Relaxed point defects in XeIF7 (I4/m)

Each is one defect in a periodic cell, named by the atoms that it adds and removes. Nearby atoms may have rearranged, and its site needn't be the most stable one. Unless it was free, the lattice is the bulk crystal's, which may come from another functional.

Te in place of one I atom (F56I7TeXe8, charge +1), loosely relaxed in r2SCAN+rVV10:
72
Lattice="-7.4675 -7.4675 0 7.4675 -7.4675 0 0 0 10.6399" pbc="T T T"
F 0.851 -5.672 0.001
F 3.665 -3.899 1.128
F -3.589 -3.607 1.17
F -0.318 -0.608 1.393
I -0.022 -7.488 2.103
F -0.428 -13.15 2.445
F 0.463 -9.304 2.394
F -1.839 -7.967 2.402
F -5.645 -6.963 2.395
F 1.782 -7.018 2.45
F -0.49 -5.679 2.441
F -4.231 -9.442 2.54
F 2.007 -11.582 2.643
F -1.964 -10.793 2.571
F 3.368 -9.286 2.675
F -3.198 -5.448 2.662
F 1.871 -4.213 2.683
F 4.169 -5.605 2.764
F -1.821 -3.144 2.768
I 3.815 -11.104 3.01
Te -7.334 -7.336 3.009
I 3.7 -3.771 2.968
F 5.914 -7.715 3.616
F 0.713 -1.507 3.594
F -0.045 -7.522 3.947
F 0.553 -14.116 4.666
F -1.943 -11.899 5.137
F -2.93 -9.364 5.141
Xe -0.054 -11.021 5.175
F 1.856 -10.25 5.214
Xe -3.654 -7.43 5.171
F -4.428 -5.503 5.19
F 4.388 -9.421 5.329
F -1.909 -4.644 5.258
Xe 0.032 -3.941 5.319
F 1.941 -3.125 5.314
Xe 3.501 -7.536 5.355
F 2.752 -5.617 5.357
F 0.008 -7.486 6.495
I -3.772 -3.792 7.44
I 3.727 -3.726 7.395
F 0.394 -1.361 7.484
F -0.459 -13.459 7.651
F 1.863 -11.704 7.719
F -1.911 -10.73 7.661
F -4.228 -9.374 7.676
F -3.318 -5.62 7.716
F 4.217 -5.531 7.761
F 1.933 -4.188 7.826
F -1.954 -3.341 7.781
F 3.256 -9.456 7.856
F 0.484 -9.308 8.003
F -1.817 -7.998 7.987
F 5.726 -7.944 8.01
F 1.786 -6.994 8.046
F -0.512 -5.703 8.031
F -5.796 -6.938 8.084
I -0.02 -7.511 8.338
I 7.429 -7.476 8.67
F -3.666 -11.126 9.239
F -3.793 -3.877 9.282
F -0.785 -1.931 9.951
F 0.697 -13.169 10.258
F -5.675 -8.411 10.266
F 5.632 -6.568 10.295
Xe -0.07 -11.221 10.42
Xe -3.765 -7.557 10.416
Xe 3.727 -7.429 10.45
Xe 0.05 -3.81 10.378
F -0.835 -9.327 10.532
F -1.887 -6.72 10.536
F 1.857 -8.277 10.561

Te in place of one I atom (F56I7TeXe8, charge -2, atomic moments summing to 0.9 μB), loosely relaxed in r2SCAN+rVV10:
72
Lattice="-7.4675 -7.4675 0 7.4675 -7.4675 0 0 0 10.6399" pbc="T T T"
Xe 0.016 -11.201 0.022
Xe -3.731 -7.476 0.026
F 5.593 -6.61 0.004
F -0.844 -9.292 0.06
F 1.808 -8.293 0.096
Xe 3.73 -7.471 0.08
F -1.811 -6.646 0.055
F 0.828 -5.652 0.077
Xe -0.029 -3.742 0.053
F 3.704 -11.156 1.271
F 3.773 -3.793 1.27
I -0.005 -7.472 2.221
Te 0.011 -0.012 2.246
F -0.423 -13.052 2.542
F 0.461 -9.281 2.534
F -1.819 -7.943 2.537
F 5.579 -7.901 2.583
F -5.555 -7.041 2.565
F 1.802 -7.008 2.561
F -0.478 -5.661 2.56
F 0.447 -1.914 2.592
F -4.181 -9.415 2.729
F 1.924 -11.65 2.791
F -1.92 -10.725 2.8
F 3.234 -9.37 2.816
F 4.222 -5.565 2.816
F -3.247 -5.523 2.757
F 1.938 -4.262 2.761
F -1.932 -3.238 2.757
I 3.721 -11.179 3.132
I 3.752 -3.757 3.132
F -7.449 -7.47 4.135
F -0.016 -7.48 4.066
Xe -3.81 -7.479 5.233
F -4.586 -5.568 5.239
F -1.905 -4.519 5.239
Xe -0.015 -3.657 5.226
F 1.901 -2.882 5.233
F -2.41 -11.94 5.324
Xe 0.019 -11.267 5.337
F 2.433 -10.434 5.316
F -2.981 -9.374 5.251
F 4.875 -9.226 5.304
Xe 3.828 -7.452 5.272
F 2.689 -5.716 5.269
F 0.02 -7.459 6.682
F 7.447 -7.469 6.686
I 3.741 -11.174 7.405
I 3.724 -3.756 7.408
F -3.271 -5.546 7.734
F 1.886 -4.227 7.723
F -1.89 -3.25 7.749
F 1.945 -11.646 7.78
F -1.951 -10.749 7.803
F -4.201 -9.391 7.765
F 3.282 -9.366 7.772
F 4.185 -5.566 7.764
F -0.512 -13.133 8.209
F 0.485 -9.265 8.213
F 5.655 -7.961 8.214
F -1.806 -7.947 8.178
F -5.67 -6.959 8.175
F 1.81 -6.983 8.222
F -0.486 -5.653 8.193
F 0.501 -1.804 8.186
I -0.003 -7.459 8.525
I 7.465 -7.467 8.525
F 3.678 -3.77 9.267
F -3.701 -3.721 9.264
F 0.862 -13.068 10.595
F -5.594 -8.334 10.588
F -0.851 -1.866 10.619

Te in place of one I atom (F56I7TeXe8, atomic moments summing to 0.9 μB), loosely relaxed in r2SCAN+rVV10:
72
Lattice="-7.4675 -7.4675 0 7.4675 -7.4675 0 0 0 10.6399" pbc="T T T"
Xe 3.749 -7.487 -0.001
F -0.798 -1.809 0.005
F -3.736 -11.195 1.3
F -3.736 -3.736 1.301
I 0.001 -7.468 2.168
Te 7.464 -7.468 2.297
F -0.501 -13.112 2.445
F -5.647 -6.97 2.442
F 0.479 -9.281 2.49
F 5.641 -7.966 2.451
F -1.81 -7.946 2.495
F 1.813 -6.993 2.493
F -0.476 -5.659 2.499
F 0.495 -1.824 2.45
F 1.919 -11.67 2.825
F -1.921 -10.729 2.819
F -4.204 -9.384 2.826
F 3.267 -9.387 2.82
F -3.266 -5.547 2.824
F 4.203 -5.544 2.816
F 1.92 -4.199 2.821
F -1.92 -3.265 2.821
I -3.734 -11.199 3.145
I 3.733 -11.2 3.147
F 0.003 -7.472 4.015
F 0 -14.932 4.14
F -1.906 -12.006 5.318
Xe 0.003 -11.2 5.323
F 1.911 -10.391 5.323
F -2.929 -9.378 5.322
F 4.554 -9.374 5.321
Xe -3.735 -7.47 5.326
Xe 3.754 -7.462 5.319
F -4.545 -5.562 5.318
F 2.939 -5.557 5.322
F -1.906 -4.54 5.323
Xe 0.005 -3.74 5.321
F 1.911 -2.927 5.328
F 0.001 -7.462 6.592
F -0.002 -0.005 6.618
I -3.735 -3.734 7.515
I 3.733 -3.734 7.52
F 1.921 -11.674 7.84
F -1.922 -10.73 7.84
F -4.205 -9.391 7.848
F 3.261 -9.39 7.838
F -3.264 -5.546 7.84
F 4.207 -5.547 7.844
F 1.922 -4.208 7.848
F -1.923 -3.263 7.84
F -0.479 -13.125 8.126
F 0.474 -9.277 8.106
F -1.812 -7.939 8.108
F 5.657 -7.948 8.132
F -5.657 -6.988 8.126
F 1.811 -6.991 8.114
F -0.475 -5.654 8.116
F 0.479 -1.811 8.132
I -0.001 -7.467 8.438
I 0.001 0 8.461
F 3.732 -11.201 9.361
F 3.737 -3.737 9.365
F 0.791 -13.125 10.638
Xe -0.007 -11.209 10.635
F -0.801 -9.295 10.625
F -5.659 -8.265 10.633
F 1.829 -8.27 10.622
Xe -3.743 -7.474 10.635
F -1.83 -6.672 10.627
F 5.659 -6.679 10.637
F 0.795 -5.639 10.637
Xe -0.002 -3.723 10.638

Te in place of one I atom (F56I7TeXe8, charge -3), loosely relaxed in r2SCAN+rVV10:
72
Lattice="-7.4675 -7.4675 0 7.4675 -7.4675 0 0 0 10.6399" pbc="T T T"
Xe 0.008 -11.187 0.011
F 1.808 -8.287 0.045
Xe -3.744 -7.46 0.024
Xe -0.022 -3.734 0.002
F -0.837 -9.274 0.064
F -1.832 -6.618 0.081
F 0.818 -5.649 0.076
F 3.662 -11.27 1.276
F -3.682 -11.096 1.272
Te 7.46 -7.459 2.194
I -0.002 -7.446 2.216
F 0.452 -1.89 2.381
F 0.475 -9.258 2.546
F -1.812 -7.907 2.547
F 5.562 -7.942 2.465
F -5.575 -7.05 2.52
F 1.81 -6.962 2.53
F -0.484 -5.646 2.533
F -0.452 -13.038 2.592
F 4.215 -5.563 2.636
F 3.211 -9.359 2.687
F -1.958 -3.287 2.715
F 1.883 -11.684 2.846
F -1.861 -10.668 2.803
F 1.978 -4.189 2.771
F -4.159 -9.398 2.892
F -3.28 -5.524 2.872
I -3.682 -11.216 3.136
I 3.711 -11.173 3.141
F 0.016 -7.451 4.058
F -0.038 -0.076 4.068
F 4.579 -9.394 5.212
Xe 3.832 -7.478 5.203
F 3.005 -5.586 5.213
F -1.875 -12.079 5.267
Xe 0.01 -11.232 5.278
F 1.885 -10.347 5.301
F -2.276 -8.895 5.306
Xe -3.792 -7.469 5.34
Xe 0.013 -3.724 5.258
F -4.395 -10.464 5.448
F -5.241 -6.004 5.411
F -3.056 -4.508 5.442
F 0.005 -0.019 6.629
F -0.017 -7.43 6.68
I -3.653 -11.265 7.459
I 3.651 -11.167 7.457
F 1.793 -11.664 7.84
F -1.795 -10.739 7.804
F 3.254 -9.265 7.783
F 4.208 -5.7 7.806
F 1.99 -4.19 7.827
F -1.991 -3.303 7.804
F -4.096 -9.46 7.884
F -3.372 -5.501 7.896
F -0.502 -13.166 8.148
F 5.675 -8.023 8.13
F 0.524 -1.831 8.134
F 0.489 -9.24 8.181
F -1.82 -7.921 8.203
F -5.655 -7.007 8.159
F 1.784 -6.927 8.192
F -0.519 -5.64 8.226
I -0.011 -7.441 8.521
I 0.003 -0.038 8.465
F -3.608 -11.316 9.338
F 3.63 -11.097 9.337
F 5.6 -6.615 10.542
F -0.877 -1.872 10.526
F 0.864 -13.053 10.577
F -5.6 -8.331 10.554
Xe 3.73 -7.461 10.631

O in place of one F atom (F55I8OXe8, charge -1), loosely relaxed in r2SCAN+rVV10:
72
Lattice="-7.4675 -7.4675 0 7.4675 -7.4675 0 0 0 10.6399" pbc="T T T"
Xe 0.006 -11.207 0.004
F -0.825 -9.29 0.02
F 1.82 -8.293 0.019
Xe -3.739 -7.491 0.018
Xe 3.738 -7.466 0.012
F -1.822 -6.65 0.027
F 0.826 -5.643 0.023
Xe -0.007 -3.725 0.017
F 3.731 -11.195 1.275
F 3.736 -3.735 1.267
I 0.001 -7.469 2.18
F -0.437 -12.997 2.483
F 0.46 -9.281 2.513
F -1.811 -7.929 2.514
F 5.544 -7.904 2.522
I -7.46 -7.461 2.477
F -5.526 -7.023 2.472
F 1.814 -7.009 2.512
F -0.459 -5.656 2.513
F 0.445 -1.928 2.51
F 1.934 -11.686 2.794
F -1.933 -10.686 2.8
F -4.223 -9.401 2.779
F 3.22 -9.396 2.809
F -3.216 -5.528 2.801
F 4.224 -5.534 2.785
F 1.934 -4.249 2.795
F -1.932 -3.24 2.788
I 3.736 -11.197 3.123
I 3.734 -3.733 3.115
F 0.002 -7.467 4.029
O -7.437 -7.442 4.222
F -1.897 -12.052 5.296
Xe 0.024 -11.292 5.282
F 1.928 -10.456 5.303
F -2.993 -9.404 5.289
F 4.58 -9.356 5.297
Xe -3.824 -7.497 5.26
Xe 3.817 -7.436 5.276
F -4.583 -5.576 5.282
F 2.984 -5.531 5.294
F -1.931 -4.477 5.285
Xe -0.018 -3.663 5.287
F 1.896 -2.889 5.29
F 0 -7.468 6.634
F 7.458 -7.474 6.691
I -3.735 -3.737 7.478
I 3.733 -3.733 7.485
F 1.922 -11.675 7.811
F -1.922 -10.73 7.807
F -4.204 -9.39 7.814
F 3.26 -9.392 7.803
F -3.264 -5.55 7.794
F 4.198 -5.545 7.82
F 1.92 -4.206 7.809
F -1.923 -3.269 7.806
F 0.474 -9.277 8.148
F -1.811 -7.942 8.147
F -0.509 -13.134 8.179
F 5.656 -7.973 8.19
F -5.666 -6.968 8.175
F 1.809 -6.992 8.15
F -0.475 -5.658 8.151
F 0.498 -1.811 8.184
I -0.002 -7.468 8.481
I -0.003 -0.003 8.525
F -3.731 -3.739 9.324
F 3.733 -3.731 9.331
F 0.846 -13.078 10.57
F -5.607 -8.333 10.573
F 5.608 -6.62 10.581
F -0.852 -1.857 10.579

O in place of one F atom (F55I8OXe8, charge +1), loosely relaxed in r2SCAN+rVV10:
72
Lattice="-7.4675 -7.4675 0 7.4675 -7.4675 0 0 0 10.6399" pbc="T T T"
F -0.992 -9.728 0.117
Xe -0.402 -11.581 0.538
O 0.318 -13.784 1.016
F 3.663 -11.166 1.304
F -3.609 -10.946 1.37
F 0.446 -1.382 1.82
I 0.024 -7.384 2.136
F 5.739 -7.608 2.258
F -0.444 -5.554 2.342
F 1.847 -6.911 2.402
I 0.035 -14.699 2.52
F -1.787 -7.827 2.515
F 0.468 -9.196 2.552
F 1.953 -4.108 2.696
F 3.24 -9.339 2.802
F -3.274 -5.491 2.822
F 4.296 -5.386 2.786
F -1.94 -3.155 2.757
F 1.9 -11.665 2.894
F -1.929 -10.553 3.04
F -4.287 -9.27 2.954
I 3.735 -11.143 3.144
F -5.711 -7.035 3.077
I -3.756 -11.081 3.206
F -0.458 -13.24 3.497
F 0.06 -7.27 3.973
F -0.181 -0.681 4.081
F 4.522 -9.345 5.247
F -1.895 -4.596 5.217
Xe 0.015 -3.824 5.239
F 1.918 -2.983 5.238
Xe 3.704 -7.439 5.298
F 2.915 -5.529 5.291
F -2.905 -9.347 5.434
F -4.468 -5.512 5.415
F -1.907 -11.877 5.512
Xe 0.003 -11.054 5.531
F 1.913 -10.275 5.465
Xe -3.647 -7.423 5.459
F 0.117 -14.51 6.485
F 0.075 -7.805 6.494
I -3.684 -3.729 7.533
I 3.731 -3.788 7.594
F 0.508 -1.714 7.564
F -1.852 -3.248 7.731
F 3.317 -9.378 7.803
F 5.718 -7.859 7.767
F -0.432 -5.802 7.765
F 4.194 -5.61 7.849
F 1.899 -4.27 7.773
F -3.187 -5.527 7.919
F 2 -11.674 7.964
F -4.23 -9.457 7.968
F -1.791 -8.038 7.992
F 1.834 -7.111 7.98
F -1.956 -10.806 8.085
F -5.604 -6.987 8.137
F 0.468 -9.409 8.256
I 0.023 -7.562 8.322
I -7.435 -7.492 8.278
F -0.369 -13.103 8.392
F 3.598 -3.883 9.435
F -3.58 -3.649 9.373
F -0.909 -1.919 10.169
F 5.492 -6.742 10.345
Xe -0.077 -3.796 10.31
F -5.533 -8.439 10.438
F 0.798 -5.673 10.441
Xe -3.642 -7.664 10.5
Xe 3.611 -7.555 10.455
F 1.684 -8.323 10.578
F -1.705 -6.891 10.552

O in place of one F atom (F55I8OXe8, charge -2, atomic moments summing to 0.9 μB), loosely relaxed in r2SCAN+rVV10:
72
Lattice="-7.4675 -7.4675 0 7.4675 -7.4675 0 0 0 10.6399" pbc="T T T"
Xe 3.721 -7.451 0.003
F 3.769 -11.162 1.348
F 3.698 -3.76 1.355
I 0.026 -14.845 2.102
I -0.027 -7.555 2.095
F -1.845 -8.021 2.414
F -5.628 -6.908 2.445
F 0.528 -1.749 2.407
F -0.489 -13.074 2.528
F 0.476 -9.342 2.453
F 5.675 -7.885 2.467
F 1.782 -7.056 2.479
F -0.508 -5.729 2.452
F -3.249 -5.528 2.849
F -1.875 -3.23 2.848
F 1.964 -11.637 2.86
F -1.96 -10.762 2.864
F -4.21 -9.395 2.863
F 3.296 -9.357 2.859
F 4.168 -5.57 2.862
F 1.876 -4.227 2.857
I 3.761 -11.166 3.205
I 3.71 -3.759 3.212
F -0.065 -7.552 3.951
F -7.411 -7.44 3.961
Xe -0.003 -11.195 5.335
F 2.43 -10.435 5.35
F -2.936 -9.374 5.346
F 4.829 -9.232 5.342
Xe -3.723 -7.466 5.331
Xe 3.742 -7.465 5.337
F 2.655 -5.7 5.345
F -4.516 -5.562 5.333
F -1.898 -4.544 5.333
Xe 0.004 -3.724 5.325
F 1.906 -2.912 5.347
F -2.422 -11.968 5.358
F -7.444 -7.454 6.614
F -0.045 -7.534 6.641
I 3.76 -11.167 7.482
I 3.711 -3.767 7.497
F 1.964 -11.639 7.834
F -4.206 -9.403 7.846
F 3.298 -9.36 7.84
F 4.161 -5.579 7.848
F -3.251 -5.532 7.828
F 1.875 -4.231 7.842
F -1.873 -3.237 7.833
F -1.96 -10.772 7.855
F -0.491 -13.084 8.041
F 0.482 -9.331 8.129
F 5.664 -7.883 8.148
F 1.786 -7.051 8.139
F -5.635 -6.92 8.108
F -0.504 -5.721 8.146
F -1.84 -8.01 8.152
F 0.516 -1.758 8.154
I 0.023 -14.853 8.475
I -0.027 -7.549 8.499
F -3.693 -3.705 9.341
F 3.691 -3.771 9.355
O 0.634 -13.332 10.598
Xe 0.052 -11.388 10.599
F -0.673 -9.066 10.604
F -5.624 -8.31 10.605
F 1.824 -8.299 10.631
Xe -3.753 -7.416 10.614
F 5.617 -6.628 10.634
F -1.875 -6.543 10.622
F 0.829 -5.624 10.628
Xe -0.007 -3.725 10.624
F -0.836 -1.829 10.613

O in place of one F atom (F55I8OXe8, atomic moments summing to 0.8 μB), loosely relaxed in r2SCAN+rVV10:
72
Lattice="-7.4675 -7.4675 0 7.4675 -7.4675 0 0 0 10.6399" pbc="T T T"
F 1.856 -8.295 0.007
Xe -3.741 -7.469 0.004
Xe 3.755 -7.485 0.005
F 5.661 -6.648 0.02
O 0.644 -13.14 0.089
Xe -0.082 -11.218 0.085
F -0.786 -9.186 0.072
F -3.639 -11.194 1.286
F 3.598 -11.221 1.278
I -0.027 -7.465 2.178
I -0.003 -0.048 2.234
F -0.501 -5.642 2.447
F 0.485 -1.877 2.423
F -1.84 -7.934 2.504
F -5.657 -7.041 2.547
F 1.788 -6.988 2.503
F 0.449 -9.261 2.578
F 5.654 -8.003 2.558
F -0.481 -13.209 2.716
F 1.961 -4.214 2.725
F -1.985 -3.279 2.702
F -4.182 -9.398 2.806
F 3.214 -9.398 2.814
F -3.311 -5.553 2.787
F 4.229 -5.557 2.812
F 1.866 -11.686 2.872
F -1.891 -10.737 2.865
I -3.714 -11.21 3.131
I 3.693 -11.212 3.123
F -0.046 -7.403 4.025
F 0.043 -0.195 4.072
F -1.912 -4.54 5.242
Xe -0.006 -3.723 5.218
F 1.908 -2.943 5.247
F -2.932 -9.378 5.337
F 4.528 -9.383 5.316
Xe -3.727 -7.464 5.314
Xe 3.713 -7.477 5.322
F -4.535 -5.557 5.332
F 2.93 -5.559 5.32
F -1.913 -11.999 5.412
Xe -0.009 -11.184 5.413
F 1.91 -10.4 5.412
F 0.025 -14.895 6.575
F 0 -7.586 6.613
I 3.696 -3.757 7.536
I -3.698 -3.739 7.529
F -3.22 -5.555 7.828
F 1.866 -4.228 7.758
F -1.871 -3.265 7.761
F -4.245 -9.41 7.852
F 3.308 -9.399 7.881
F 4.157 -5.568 7.874
F 1.979 -11.676 7.961
F -1.981 -10.76 7.972
F -0.482 -13.105 8.101
F -1.818 -7.995 8.14
F 5.662 -7.92 8.071
F -5.649 -6.965 8.125
F 1.806 -7.046 8.119
F -0.476 -5.719 8.063
F 0.483 -1.787 8.069
F 0.482 -9.338 8.191
I 0.003 -14.916 8.419
I -0.005 -7.519 8.459
F 3.585 -3.776 9.378
F -3.591 -3.74 9.371
F -5.649 -8.282 10.631
F -1.854 -6.622 10.629
F 0.807 -5.649 10.58
Xe -0.029 -3.753 10.572
F -0.81 -1.832 10.562

O in place of one F atom (F55I8OXe8, charge +2, atomic moments summing to 0.9 μB), loosely relaxed in r2SCAN+rVV10:
72
Lattice="-7.4675 -7.4675 0 7.4675 -7.4675 0 0 0 10.6399" pbc="T T T"
Xe 0.034 -3.766 0.02
F 1.801 -8.281 0.073
Xe 3.698 -7.528 0.074
F 5.669 -6.754 0.069
F 0.79 -5.661 0.062
F 3.785 -11.026 1.268
F 3.746 -3.877 1.273
I -0.018 -7.483 2.238
I -7.414 -7.444 2.29
F 0.431 -9.31 2.484
F -1.848 -7.937 2.467
F -5.592 -6.969 2.497
F -0.375 -13.101 2.632
F 1.786 -7.041 2.616
F -0.467 -5.672 2.583
F -4.189 -9.443 2.688
F -3.243 -5.464 2.675
F 0.507 -1.774 2.675
F 1.958 -11.599 2.753
F -1.91 -10.778 2.767
F 1.932 -4.241 2.826
F -1.878 -3.199 2.841
F 3.309 -9.311 2.874
F 5.8 -7.857 2.912
F 4.22 -5.596 2.886
I 3.767 -11.141 3.105
I 3.748 -3.768 3.11
F -0.082 -7.548 4.071
O -6.96 -7.297 4.3
F 6.957 -7.796 5.137
F -2.881 -9.354 5.235
Xe -3.636 -7.437 5.227
F -4.455 -5.535 5.225
F -1.906 -11.96 5.334
Xe 0 -11.142 5.324
F 1.912 -10.374 5.34
F -1.885 -4.563 5.332
F 1.927 -2.968 5.339
F 4.472 -9.398 5.435
F 2.89 -5.579 5.437
Xe 0.032 -3.811 5.35
Xe 3.649 -7.496 5.454
F 0.11 -7.39 6.562
I -3.744 -11.154 7.569
I -3.742 -3.773 7.561
F 1.901 -11.703 7.85
F -4.203 -9.318 7.777
F -3.294 -5.606 7.794
F -0.529 -13.438 7.944
F -1.918 -10.71 7.86
F 1.904 -4.104 7.941
F -1.928 -3.319 7.902
F 3.279 -9.442 7.981
F -1.777 -7.901 7.987
F 4.179 -5.483 7.994
F 0.404 -1.537 7.953
F 0.489 -9.255 8.062
F -0.433 -5.623 8.123
F -5.864 -6.972 8.16
F 1.85 -6.978 8.19
F 5.748 -7.992 8.263
I 0.019 -7.445 8.394
I 7.432 -7.478 8.905
F -3.736 -11.034 9.407
F -3.742 -3.874 9.398
F 0.674 -13.152 10.528
F -5.689 -8.245 10.541
Xe -3.72 -7.455 10.547
Xe -0.092 -11.171 10.575
F -0.837 -9.278 10.587
F -1.832 -6.684 10.555
F -0.718 -1.791 10.588

O in place of one F atom (F55I8OXe8, charge -3), loosely relaxed in r2SCAN+rVV10:
72
Lattice="-7.4675 -7.4675 0 7.4675 -7.4675 0 0 0 10.6399" pbc="T T T"
F -0.686 -9.089 0
F -5.618 -8.297 0.009
Xe 3.73 -7.485 0.007
Xe -3.743 -7.406 0.009
F 5.612 -6.638 0.009
F -1.877 -6.519 0.017
F 0.834 -5.631 -0.001
Xe -0.012 -3.735 0.012
F -0.842 -1.839 0.006
F 3.79 -11.113 1.325
F 3.674 -3.806 1.333
I 0.051 -14.857 2.125
I -0.036 -7.561 2.107
F -1.847 -8.041 2.392
F 0.576 -1.755 2.399
F 0.461 -9.349 2.481
F 5.7 -7.902 2.496
F 1.77 -7.048 2.493
F -5.614 -6.895 2.453
F -0.537 -5.742 2.459
F -0.456 -13.086 2.572
F -4.189 -9.438 2.85
F 3.295 -9.286 2.847
F 4.18 -5.636 2.848
F -3.26 -5.48 2.838
F 1.808 -4.229 2.823
F -1.798 -3.231 2.798
F 1.992 -11.576 2.861
F -1.977 -10.819 2.856
I 3.805 -11.127 3.194
I 3.676 -3.792 3.201
F -0.084 -7.55 3.957
F -7.372 -7.482 3.977
F -1.42 -12.704 5.317
F 2.994 -11.839 5.344
Xe -0.002 -11.195 5.335
F 1.424 -9.697 5.33
F 4.634 -9.329 5.341
Xe -3.69 -7.466 5.31
Xe 3.733 -7.467 5.326
F 2.866 -5.589 5.342
F -1.887 -4.506 5.333
Xe 0.005 -3.693 5.309
F 1.907 -2.917 5.345
F -2.979 -10.554 5.35
F -7.362 -7.486 6.664
F -0.128 -7.523 6.68
I 3.801 -11.122 7.486
I 3.677 -3.79 7.495
F 1.99 -11.567 7.831
F -1.977 -10.824 7.841
F -4.185 -9.434 7.843
F 3.294 -9.281 7.848
F -3.266 -5.478 7.831
F 4.17 -5.636 7.854
F 1.806 -4.221 7.878
F -1.795 -3.232 7.875
F -0.446 -13.078 8.051
F 0.446 -9.336 8.136
F 5.702 -7.888 8.142
F 1.749 -7.037 8.117
F -5.608 -6.89 8.194
F -0.558 -5.731 8.204
F -1.865 -8.033 8.265
F 0.578 -1.749 8.259
I 0.054 -14.844 8.517
I -0.05 -7.554 8.53
F 3.801 -11.119 9.357
F 3.676 -3.8 9.364
O 0.633 -13.331 10.632
Xe 0.054 -11.392 10.633
F 1.827 -8.314 10.628
